Relaxed point defects in CuCNS (P63mc)

Each is one defect in a periodic cell, named by the atoms that it adds and removes. Nearby atoms may have rearranged, and its site needn't be the most stable one. Unless it was free, the lattice is the bulk crystal's, which may come from another functional.

One N vacancy (C14Cu14N13S14, charge -1, atomic moments summing to 1.1 μB), loosely relaxed in r2SCAN:
55
Lattice="1.8945 9.8439 0 -7.5778 6.5626 0 -1.8945 3.2813 10.9145" pbc="T T T"
Cu -1.92 5.432 0.033
Cu -3.803 8.708 0.001
Cu 0.037 8.705 0.04
Cu -5.666 12.04 0.007
Cu -1.877 12.057 0.023
Cu -0.264 2.336 0.656
N -5.645 5.427 1.886
N -1.993 5.497 1.923
N -3.748 8.738 1.892
N 0.007 8.66 1.931
N -5.63 12.095 1.899
N -1.956 12.112 1.913
C -7.62 8.832 2.487
C -5.66 5.432 3.058
C -1.962 5.483 3.095
C -3.748 8.74 3.064
C -0.005 8.686 3.103
C -5.652 12.053 3.07
C -1.934 12.096 3.084
S -7.576 8.766 4.177
S -1.887 5.452 4.747
S -3.79 8.729 4.718
S -5.705 12.009 4.722
S -1.89 12.04 4.737
S -3.785 15.332 4.711
S -0.015 8.762 4.755
Cu -5.897 7.806 5.354
Cu -7.59 10.671 5.408
Cu 0.224 11.116 5.369
Cu -1.903 7.637 5.548
Cu -3.787 10.924 5.462
Cu -5.663 14.219 5.457
Cu -3.803 4.387 5.552
N -5.799 7.722 7.248
N -7.596 10.813 7.3
N 0.104 11.024 7.262
N -1.911 7.594 7.449
N -3.768 10.918 7.354
N -5.665 14.211 7.351
N -3.764 4.418 7.455
C -5.732 7.688 8.419
C 0.062 10.97 8.434
C -7.545 10.857 8.473
C -3.763 10.918 8.526
C -5.659 14.211 8.524
C -1.901 7.589 8.624
C -1.852 14.249 8.63
S -5.678 7.65 10.08
S -7.572 10.93 10.127
S -7.547 17.49 10.095
S -3.757 10.921 10.181
S -5.656 14.203 10.179
S -1.884 7.602 10.287
S -1.839 14.223 10.294
Cu -7.557 8.762 10.913

One N vacancy (C14Cu14N13S14, charge -2, atomic moments summing to 0.5 μB), loosely relaxed in r2SCAN:
55
Lattice="1.8945 9.8439 0 -7.5778 6.5626 0 -1.8945 3.2813 10.9145" pbc="T T T"
Cu 0.039 8.735 0.035
Cu -5.686 12.042 0.021
Cu -1.883 5.402 0.079
Cu -1.834 12.041 0.058
Cu -0.394 2.444 0.799
N -5.615 5.351 1.877
N 0.009 8.631 1.924
N -3.687 8.769 1.884
N -5.608 12.111 1.911
N -1.997 12.093 1.939
N -2.008 5.547 1.96
C -7.233 8.599 2.426
C -5.663 5.403 3.047
C -1.983 5.525 3.131
C -0.007 8.654 3.097
C -3.735 8.767 3.055
C -5.644 12.068 3.082
C -1.98 12.09 3.111
S -7.501 8.698 4.116
S -3.8 8.74 4.707
S -0.022 8.748 4.74
S -5.74 12.005 4.725
S -3.802 15.322 4.698
S -1.913 5.483 4.78
S -1.934 12.054 4.76
Cu -5.888 7.788 5.367
Cu -7.824 10.454 5.448
Cu 0.267 11.456 5.442
Cu -1.922 7.679 5.543
Cu -3.829 10.927 5.461
Cu -5.68 14.206 5.458
Cu -3.824 4.411 5.554
N -5.741 7.681 7.253
N -7.605 10.797 7.292
N 0.039 11.077 7.273
N -3.807 4.418 7.448
N -1.921 7.672 7.437
N -3.796 10.918 7.355
N -5.67 14.221 7.356
C -5.689 7.657 8.427
C 0.013 10.985 8.446
C -7.523 10.829 8.466
C -3.768 10.916 8.528
C -5.659 14.222 8.528
C -1.863 7.729 8.613
C -1.917 14.189 8.624
S -5.651 7.634 10.087
S -7.544 10.898 10.116
S -7.55 17.494 10.105
S -3.747 10.915 10.179
S -5.651 14.214 10.182
S -1.882 7.599 10.287
S -1.818 14.241 10.294
Cu -7.547 8.731 10.911
Cu -5.695 11.993 10.911

One N vacancy (C14Cu14N13S14, atomic moments summing to 0.6 μB), loosely relaxed in r2SCAN:
55
Lattice="1.8945 9.8439 0 -7.5778 6.5626 0 -1.8945 3.2813 10.9145" pbc="T T T"
Cu -1.933 5.426 0.012
Cu 0.034 8.711 0.013
Cu -3.749 8.752 0.086
Cu 0.022 2.18 0.531
N -5.686 5.359 1.889
N -1.945 5.45 1.91
N 0.045 8.661 1.908
N -5.706 12.073 1.893
N -1.923 12.131 1.885
N -3.684 8.769 1.968
C -7.583 8.574 2.368
C -1.924 5.463 3.08
C 0.002 8.669 3.079
C -3.719 8.753 3.137
C -5.709 12.037 3.063
C -1.91 12.092 3.056
C -3.794 15.212 3.06
S -7.572 8.424 3.969
S -1.972 5.457 4.741
S -0.028 8.72 4.736
S -5.641 11.984 4.723
S -1.876 12.024 4.71
S -3.807 15.264 4.718
S -3.803 8.721 4.789
Cu -5.851 7.69 5.288
Cu 0.158 11.016 5.279
Cu -3.847 4.331 5.547
Cu -3.731 10.911 5.487
Cu -5.71 14.175 5.497
Cu -1.904 7.639 5.588
Cu -7.598 11.57 5.705
N -5.851 7.739 7.204
N 0.152 11.025 7.199
N -3.76 10.948 7.373
N -5.695 14.207 7.384
N -1.879 14.223 7.437
N -1.904 7.58 7.483
N -7.616 11.196 7.532
C -5.769 7.711 8.374
C 0.079 10.976 8.369
C -3.772 10.936 8.544
C -5.684 14.209 8.555
C -1.857 14.225 8.609
C -1.902 7.539 8.655
C -7.612 11.075 8.699
S -5.686 7.664 10.035
S -7.575 17.484 10.031
S -3.776 10.917 10.199
S -5.665 14.21 10.211
S -1.898 7.567 10.316
S -7.584 10.937 10.347
S -1.85 14.218 10.268
Cu -7.584 8.667 10.91
Cu -7.578 15.331 10.91
Cu -3.765 15.359 10.911

One N vacancy (C14Cu14N13S14, charge +2, atomic moments summing to 0.9 μB), loosely relaxed in r2SCAN:
55
Lattice="1.8945 9.8439 0 -7.5778 6.5626 0 -1.8945 3.2813 10.9145" pbc="T T T"
Cu -5.671 5.44 0.025
Cu -1.91 5.483 0.022
Cu -0.012 8.729 0.007
Cu -5.676 12.048 0.004
Cu -1.921 12.054 0.003
N -5.688 5.486 1.917
N -1.894 5.46 1.917
N -3.818 8.745 1.894
N 0.018 8.759 1.903
N -5.682 12.028 1.901
N -1.876 12.047 1.899
C -7.569 8.74 3.036
C -5.7 5.483 3.085
C -1.895 5.464 3.086
C -3.812 8.745 3.063
C 0.008 8.757 3.072
C -5.683 12.017 3.07
C -1.873 12.042 3.068
S -7.588 8.738 4.61
S -1.918 5.466 4.745
S 0.011 8.737 4.731
S -3.795 8.762 4.723
S -5.662 11.991 4.729
S -1.874 12.054 4.727
S -3.834 15.311 4.745
Cu -3.831 4.387 5.486
Cu -5.616 7.625 5.475
Cu -1.897 7.681 5.474
Cu -3.747 10.942 5.476
Cu -0.06 10.896 5.475
Cu -7.584 11.014 5.466
Cu -5.691 14.169 5.481
N -7.556 10.822 7.348
N -5.765 7.709 7.355
N -1.895 7.692 7.367
N -3.766 10.94 7.364
N 0.08 10.986 7.356
N -5.697 14.197 7.367
N -1.937 14.217 7.375
C -5.726 7.687 8.523
C -1.889 7.691 8.536
C -7.549 10.859 8.517
C -3.776 10.936 8.533
C 0.053 10.968 8.526
C -5.686 14.21 8.536
C -1.926 14.208 8.544
S -5.67 7.66 10.184
S -1.888 7.688 10.203
S -7.533 10.903 10.182
S -3.789 10.938 10.196
S -5.684 14.225 10.198
S -1.918 14.201 10.21
S -7.563 17.511 10.186
Cu -1.876 5.462 10.52
Cu -5.677 12.054 10.912

One N vacancy (C14Cu14N13S14, charge -3), loosely relaxed in r2SCAN:
55
Lattice="1.8945 9.8439 0 -7.5778 6.5626 0 -1.8945 3.2813 10.9145" pbc="T T T"
Cu 0.115 9.177 0.106
Cu -1.515 11.777 0.103
Cu -0.538 1.836 1.385
N -3.688 8.788 1.803
N -5.602 5.499 1.866
N -1.777 5.569 1.862
N -0.012 8.613 1.916
N -2.184 11.941 1.857
N -5.599 12.112 1.881
C -7.174 8.508 2.904
C -5.692 5.54 3.035
C -1.841 5.559 3.031
C -3.828 8.753 2.968
C -2.137 11.928 3.031
C -0.02 8.711 3.086
C -5.644 12.115 3.053
S -7.41 8.645 4.515
S -3.844 8.732 4.627
S -1.879 5.595 4.683
S -0.022 8.889 4.726
S -2.045 11.962 4.672
S -5.773 12.086 4.692
S -3.782 15.307 4.683
Cu -3.537 4.322 5.367
Cu -1.909 7.804 5.445
Cu -5.713 14.276 5.443
Cu -5.684 7.65 5.549
Cu -3.97 10.886 5.457
Cu 0.065 11.293 5.457
Cu -0.889 3.751 5.611
N -2.318 13.949 7.092
N -1.891 7.765 7.327
N -7.802 10.794 7.32
N -3.926 10.769 7.342
N -0.034 10.924 7.333
N -5.864 14.292 7.328
N -5.528 7.586 7.418
C -2.932 13.625 8.04
C -1.808 7.833 8.496
C -7.553 10.862 8.469
C -3.78 10.902 8.499
C 0.058 10.973 8.505
C -5.734 14.284 8.493
C -5.516 7.645 8.59
S -1.724 7.815 10.128
S -7.338 10.966 10.088
S -3.565 11.054 10.128
S -5.543 14.328 10.128
S -7.44 17.626 10.146
S -5.504 7.676 10.233
S -3.276 4.68 10.384
Cu -5.492 12.13 10.827
Cu -7.414 8.812 10.898
Cu -3.622 8.872 10.893
Cu -7.416 15.436 10.909
